Relaxed structures from a DFT study of a vacancy of O next to a vacancy of Si in Si2N2O (Cmc21)

They can include metastable forms, forms that only their symmetry keeps from distorting, and reference structures, such as a clean host or a free molecule. Many lattices were held, and may come from another functional. Learned potentials proposed many of the starting structures, and made any amorphous part.

A supercell with the defect (64 N, 31 O and 63 Si atoms, charge -2), relaxed in r2SCAN:
158
Lattice="4.4423 8.2515 -9.7118 -4.4423 -8.2515 -9.7118 -13.327 -2.7505 0" pbc="T T T"
N -1.959 -0.701 -18.663
Si -11.743 -3.573 -16.97
Si -10.454 -0.818 -16.986
Si -7.317 -0.808 -17.02
Si -1.57 -0.843 -16.986
O -13.325 -3.91 -16.764
O -8.891 -1.146 -16.716
N -6.392 -2.072 -16.257
N -2.497 -2.079 -16.236
N -11.407 -2.043 -16.249
N -6.914 0.668 -16.231
N -1.928 0.675 -16.244
Si -7.332 -4.668 -14.586
Si -11.765 -1.919 -14.559
Si -6.016 -1.906 -14.594
Si -2.858 -1.929 -14.56
Si -10.448 0.831 -14.564
Si -7.3 0.832 -14.589
Si -1.563 0.824 -14.562
Si -10.481 -4.678 -14.499
O -8.886 -4.326 -14.343
O -4.437 -1.604 -14.324
O -8.876 1.156 -14.318
O -0.011 1.214 -14.338
N -10.769 -6.247 -13.858
N -11.438 -3.417 -13.84
N -6.387 -3.425 -13.835
N -2.498 -3.442 -13.81
N -10.828 -0.669 -13.819
N -6.934 -0.68 -13.81
N -1.916 -0.693 -13.816
N -6.39 2.069 -13.803
N -2.52 2.053 -13.82
Si -7.338 -6.382 -12.17
Si -5.998 -3.546 -12.185
Si -10.431 -6.268 -12.111
Si -11.651 -3.617 -12.081
Si -2.848 -3.578 -12.133
Si -10.488 -0.833 -12.131
Si -7.333 -0.814 -12.149
Si -1.504 -0.838 -12.137
Si -6.02 1.929 -12.141
Si -2.872 1.904 -12.141
Si -1.577 4.671 -12.141
Si 1.575 4.674 -12.145
O -8.857 -6.788 -11.944
O -13.282 -3.913 -11.878
O -4.441 -3.89 -11.885
O -8.894 -1.133 -11.899
O -4.449 1.6 -11.883
O 0 4.349 -11.911
N -10.591 -4.743 -11.595
N -15.269 -7.574 -11.375
N -11.384 -7.556 -11.406
N -6.912 -4.833 -11.405
N -6.392 -2.066 -11.393
N -2.477 -2.068 -11.39
N -11.428 -2.025 -11.403
N -10.81 0.709 -11.394
N -6.935 0.681 -11.376
N -1.956 0.662 -11.396
N -6.395 3.429 -11.368
N -2.5 3.42 -11.393
N 1.928 6.192 -11.387
Si -6.933 -4.762 -9.753
Si -16.183 -10.167 -9.695
Si -6 -7.484 -9.717
Si -14.838 -7.413 -9.709
Si -11.66 -7.367 -9.697
Si -11.782 -1.966 -9.697
Si -6.004 -1.88 -9.733
Si -2.824 -1.914 -9.714
Si -10.465 0.819 -9.711
Si -7.317 0.844 -9.707
Si -1.548 0.852 -9.727
Si -6.017 3.582 -9.698
Si -2.873 3.566 -9.717
Si -1.609 6.323 -9.715
Si 1.541 6.315 -9.713
O -0.028 1.326 -9.551
O -13.287 -7.094 -9.472
O -4.426 -1.636 -9.476
O -8.885 1.169 -9.466
O -4.444 3.918 -9.474
O -0.024 6.644 -9.467
O -4.447 -7.096 -9.446
N -11.469 -9 -8.991
N -15.264 -8.919 -8.952
N -10.644 -6.33 -8.974
N -2.469 -3.426 -8.962
N -10.84 -0.662 -8.964
N -6.935 -0.678 -8.961
N -1.908 -0.669 -8.956
N -2.548 2.048 -8.969
N -1.926 4.787 -8.971
N 1.94 4.823 -8.956
N -6.933 -6.207 -8.939
N -11.516 -3.377 -8.944
N -6.422 -3.41 -8.943
N -6.384 2.073 -8.941
N -6.94 4.825 -8.942
Si -10.452 -6.314 -7.37
Si -11.756 -3.588 -7.36
Si -2.849 -3.564 -7.295
Si -10.486 -0.863 -7.303
Si -7.333 -0.82 -7.285
Si -1.534 -0.824 -7.275
Si -6.027 1.935 -7.254
Si -2.885 1.916 -7.292
Si -1.574 4.67 -7.296
Si 1.576 4.656 -7.282
Si -7.333 -6.339 -7.233
Si -6.012 -3.567 -7.24
O -4.438 -3.902 -7.097
O -8.893 -1.168 -7.063
O -4.454 1.588 -7.023
O -0.001 4.349 -7.03
O -8.869 -6.63 -6.926
O -13.333 -3.912 -6.909
N -15.27 -7.553 -6.528
N -10.845 -4.829 -6.534
N -6.924 -4.819 -6.522
N -11.371 -2.079 -6.495
N -6.391 -2.061 -6.53
N -2.524 -2.049 -6.541
N -10.825 0.67 -6.529
N -6.964 0.678 -6.542
N -1.945 0.691 -6.533
N -6.384 3.441 -6.505
N -2.503 3.429 -6.542
Si -10.478 -4.682 -4.89
Si -11.744 -1.938 -4.854
Si -2.879 -1.916 -4.865
Si -10.453 0.811 -4.857
Si -7.302 0.821 -4.851
Si -1.56 0.834 -4.866
Si -7.333 -4.682 -4.846
Si -6.034 -1.923 -4.843
O -8.896 -4.348 -4.612
O -4.455 -1.607 -4.615
O -8.884 1.145 -4.613
O 0.005 1.143 -4.582
N -11.375 -3.439 -4.082
N -6.385 -3.449 -4.109
N -2.493 -3.419 -4.107
N -10.837 -0.683 -4.083
N -6.974 -0.707 -4.108
N -1.96 -0.671 -4.102
N -2.479 2.084 -4.109
Si -11.751 -3.581 -2.422
Si -10.452 -0.831 -2.419
Si -7.312 -0.799 -2.414
Si -1.572 -0.839 -2.437
O -13.329 -3.917 -2.179
O -8.887 -1.172 -2.177
N -11.393 -2.068 -1.659
N -6.392 -2.077 -1.686
N -1.911 0.683 -1.675
